Relaxed crystal structures

ThOF2 (Pm), relaxed in r2SCAN:
{"group": "Pm", "cell": {"a": 6.087, "b": 3.786, "c": 6.168, "beta": 119.07}, "sites": [["Th", "1a", 0.333, 0, 0.667], ["Th", "1b", 0.6192, 0.5, 0.301], ["O", "1a", 0.42, 0, 0.3379], ["F", "1a", 0.6961, 0, 0.0811], ["F", "1a", 0.9113, 0, 0.5742], ["F", "1b", 0.6146, 0.5, 0.6853], ["O", "1b", 0.3371, 0.5, 0.8939], ["F", "1b", 0.0749, 0.5, 0.3939]]}

NaTh2O3F3 (P3), relaxed in r2SCAN:
{"group": "P3", "cell": {"a": 6.15, "c": 3.739}, "sites": [["Th", "1b", "1/3", "2/3", 0], ["Th", "1c", "2/3", "1/3", 0.5144], ["Na", "1a", 0, 0, 0.1334], ["O", "3d", 0.4094, 0.3407, 0.0056], ["F", "3d", 0.6229, 0.7165, 0.5004]]}

TaO2F (Pmma), relaxed in r2SCAN:
{"group": "Pmma", "cell": {"a": 5.621, "b": 3.792, "c": 5.617}, "sites": [["Ta", "2e", 0.25, 0, 0.2745], ["F", "2a", 0, 0, 0], ["O", "2c", 0, 0, 0.5], ["O", "2f", 0.25, 0.5, 0.2212]]}

Na2PtO2F2 (Pbam), relaxed in r2SCAN:
{"group": "Pbam", "cell": {"a": 5.655, "b": 9.411, "c": 3.139}, "sites": [["Pt", "2a", 0, 0, 0], ["Na", "4h", 0.0647, 0.3256, 0.5], ["O", "4h", 0.2122, 0.0493, 0.5], ["F", "4g", 0.362, 0.3061, 0]]}
